Relaxed structures from a DFT study of interstitial C next to interstitial H in Si (Fd-3m)

They can include metastable forms, forms that only their symmetry keeps from distorting, and reference structures, such as a clean host or a free molecule. Many lattices were held, and may come from another functional. Learned potentials proposed many of the starting structures, and made any amorphous part.

A supercell with the defect (1 C, 1 H and 216 Si atoms, charge +1), relaxed in r2SCAN:
218
Lattice="16.3327 0 0 0 0 16.3327 0 -16.3327 0" pbc="T T T"
Si 0.674 -15.659 0.697
Si 6.138 -15.654 0.693
Si 11.553 -15.658 0.677
Si 3.412 -12.921 0.698
Si 8.88 -12.921 0.693
Si 14.278 -12.929 0.694
Si 0.679 -10.195 0.693
Si 6.146 -10.187 0.695
Si 11.569 -10.205 0.677
Si 3.411 -7.452 0.694
Si 8.85 -7.483 0.683
Si 14.29 -7.486 0.677
Si 0.674 -4.779 0.677
Si 6.127 -4.763 0.677
Si 11.567 -4.766 0.682
Si 3.404 -2.055 0.694
Si 14.277 -2.056 0.688
Si 8.847 -2.043 0.677
Si 4.774 -14.29 2.044
Si 10.223 -14.29 2.046
Si 15.644 -14.291 2.044
Si 2.043 -11.559 2.044
Si 7.511 -11.556 2.04
Si 12.92 -11.564 2.046
Si 4.776 -8.822 2.039
Si 10.211 -8.845 2.041
Si 15.648 -8.838 2.045
Si 2.043 -6.11 2.046
Si 7.487 -6.122 2.041
Si 12.929 -6.127 2.041
Si 4.769 -3.412 2.046
Si 10.206 -3.403 2.04
Si 15.644 -3.422 2.034
Si 2.042 -0.688 2.044
Si 7.495 -0.684 2.045
Si 12.911 -0.689 2.033
Si 3.406 -15.655 3.394
Si 8.866 -15.654 3.392
Si 14.27 -15.659 3.384
Si 0.678 -12.926 3.394
Si 6.146 -12.922 3.384
Si 11.565 -12.927 3.409
Si 3.411 -10.187 3.384
Si 8.858 -10.202 3.415
Si 14.282 -10.202 3.398
Si 0.678 -7.467 3.392
Si 6.131 -7.474 3.415
Si 11.569 -7.487 3.404
Si 3.406 -4.767 3.408
Si 8.846 -4.763 3.404
Si 14.287 -4.771 3.407
Si 0.674 -2.063 3.384
Si 6.131 -2.05 3.398
Si 11.561 -2.046 3.407
Si 2.042 -14.29 4.741
Si 7.52 -14.279 4.732
Si 15.646 -11.563 4.745
Si 4.784 -11.549 4.724
Si 2.054 -8.813 4.732
Si 4.77 -0.686 4.746
Si 15.625 -0.707 4.718
Si 12.919 -14.297 4.752
Si 10.215 -11.565 4.779
Si 7.492 -8.841 4.769
Si 12.929 -8.845 4.768
Si 4.768 -6.118 4.778
Si 10.207 -6.126 4.763
Si 15.65 -6.127 4.771
Si 2.036 -3.414 4.752
Si 7.488 -3.403 4.768
Si 12.923 -3.41 4.763
Si 10.206 -0.683 4.77
Si 0.652 -15.681 6.051
Si 6.179 -15.667 6.062
Si 11.566 -15.653 6.128
Si 3.423 -12.909 6.064
Si 8.848 -12.929 6.132
Si 14.272 -12.926 6.095
Si 0.666 -10.154 6.062
Si 6.126 -10.207 6.121
Si 11.58 -10.207 6.139
Si 3.404 -7.485 6.132
Si 8.85 -7.483 6.131
Si 14.287 -7.489 6.133
Si 0.68 -4.766 6.128
Si 6.126 -4.753 6.138
Si 11.564 -4.769 6.128
Si 3.407 -2.061 6.095
Si 8.844 -2.046 6.133
Si 14.283 -2.049 6.118
Si 4.836 -14.288 7.367
Si 15.605 -14.345 7.404
Si 2.045 -11.497 7.367
Si 1.987 -0.728 7.404
Si 10.209 -14.291 7.49
Si 7.476 -11.569 7.49
Si 12.945 -11.577 7.492
Si 4.763 -8.856 7.49
Si 15.657 -8.85 7.486
Si 10.21 -8.849 7.49
Si 2.042 -6.124 7.49
Si 7.484 -6.123 7.49
Si 12.925 -6.129 7.488
Si 4.756 -3.388 7.492
Si 10.204 -3.408 7.488
Si 15.64 -3.41 7.483
Si 7.483 -0.676 7.486
Si 12.922 -0.693 7.483
Si 3.309 -15.567 8.596
Si 0.767 -13.025 8.597
Si 8.844 -15.651 8.849
Si 14.277 -15.656 8.838
Si 6.113 -12.951 8.844
Si 11.573 -12.932 8.849
Si 3.382 -10.22 8.844
Si 8.845 -10.211 8.849
Si 0.682 -7.489 8.849
Si 6.122 -7.488 8.849
Si 3.401 -4.759 8.849
Si 14.285 -4.77 8.849
Si 0.677 -2.056 8.838
Si 11.562 -2.048 8.849
Si 14.367 -10.278 8.855
Si 11.585 -7.507 8.853
Si 8.827 -4.748 8.853
Si 6.057 -1.967 8.855
H 3.073 -13.261 9.1
C 2.297 -14.038 9.153
Si 7.484 -14.288 10.211
Si 12.932 -14.295 10.21
Si 15.787 -11.7 10.184
Si 4.756 -11.576 10.22
Si 10.212 -11.568 10.207
Si 12.973 -8.886 10.2
Si 2.045 -8.848 10.211
Si 7.487 -8.845 10.209
Si 4.764 -6.121 10.207
Si 10.208 -6.125 10.204
Si 15.651 -6.128 10.207
Si 2.038 -3.401 10.209
Si 7.448 -3.361 10.2
Si 12.927 -3.405 10.208
Si 10.205 -0.681 10.207
Si 15.641 -0.692 10.183
Si 4.634 -0.547 10.183
Si 2.075 -14.255 10.928
Si 11.567 -15.655 11.568
Si 6.096 -15.626 11.566
Si 14.32 -12.951 11.559
Si 8.849 -12.928 11.569
Si 0.707 -10.235 11.567
Si 6.126 -10.206 11.575
Si 11.582 -10.213 11.564
Si 3.405 -7.483 11.569
Si 8.849 -7.484 11.569
Si 14.297 -7.497 11.567
Si 0.678 -4.766 11.568
Si 6.12 -4.751 11.564
Si 11.566 -4.767 11.569
Si 3.382 -2.013 11.559
Si 8.835 -2.036 11.567
Si 14.288 -2.044 11.573
Si 0.569 -15.763 11.736
Si 3.544 -12.787 11.875
Si 10.209 -14.291 12.927
Si 7.496 -11.565 12.934
Si 12.951 -11.576 12.915
Si 15.66 -8.866 12.918
Si 4.767 -8.837 12.934
Si 10.22 -8.844 12.922
Si 2.042 -6.124 12.927
Si 7.489 -6.113 12.923
Si 12.93 -6.132 12.924
Si 4.757 -3.381 12.915
Si 10.201 -3.402 12.924
Si 15.651 -3.407 12.932
Si 7.465 -0.672 12.918
Si 12.925 -0.681 12.932
Si 15.604 -14.277 13.018
Si 2.055 -0.728 13.017
Si 4.849 -14.307 13.068
Si 2.025 -11.481 13.07
Si 3.408 -15.658 14.347
Si 8.84 -15.65 14.282
Si 14.257 -15.669 14.337
Si 0.674 -12.925 14.347
Si 11.579 -12.931 14.279
Si 8.857 -10.199 14.286
Si 14.293 -10.211 14.289
Si 0.683 -7.492 14.282
Si 6.133 -7.475 14.286
Si 11.57 -7.485 14.291
Si 3.401 -4.753 14.279
Si 8.848 -4.762 14.291
Si 14.286 -4.769 14.287
Si 0.663 -2.075 14.337
Si 6.122 -2.04 14.289
Si 11.563 -2.047 14.287
Si 6.188 -12.906 14.366
Si 3.427 -10.144 14.367
Si 10.221 -11.565 15.64
Si 7.495 -8.837 15.646
Si 12.931 -8.847 15.648
Si 4.768 -6.111 15.64
Si 15.65 -6.133 15.64
Si 7.486 -3.401 15.648
Si 12.924 -3.408 15.647
Si 10.199 -0.683 15.64
Si 2.043 -14.29 15.69
Si 7.527 -14.294 15.691
Si 12.911 -14.286 15.671
Si 4.781 -11.551 15.687
Si 15.637 -11.556 15.68
Si 2.038 -8.805 15.691
Si 10.209 -6.124 15.651
Si 2.047 -3.422 15.671
Si 4.777 -0.696 15.68
Si 15.642 -0.69 15.677
